Relaxed crystal structures

UHSe (P-6m2), relaxed in r2SCAN:
{"group": "P-6m2", "cell": {"a": 3.982, "c": 3.974}, "sites": [["U", "1a", 0, 0, 0], ["H", "1c", "1/3", "2/3", 0], ["Se", "1f", "2/3", "1/3", 0.5]]}

UHTe (P-6m2), relaxed in r2SCAN:
{"group": "P-6m2", "cell": {"a": 4.087, "c": 4.383}, "sites": [["U", "1a", 0, 0, 0], ["H", "1c", "1/3", "2/3", 0], ["Te", "1f", "2/3", "1/3", 0.5]]}
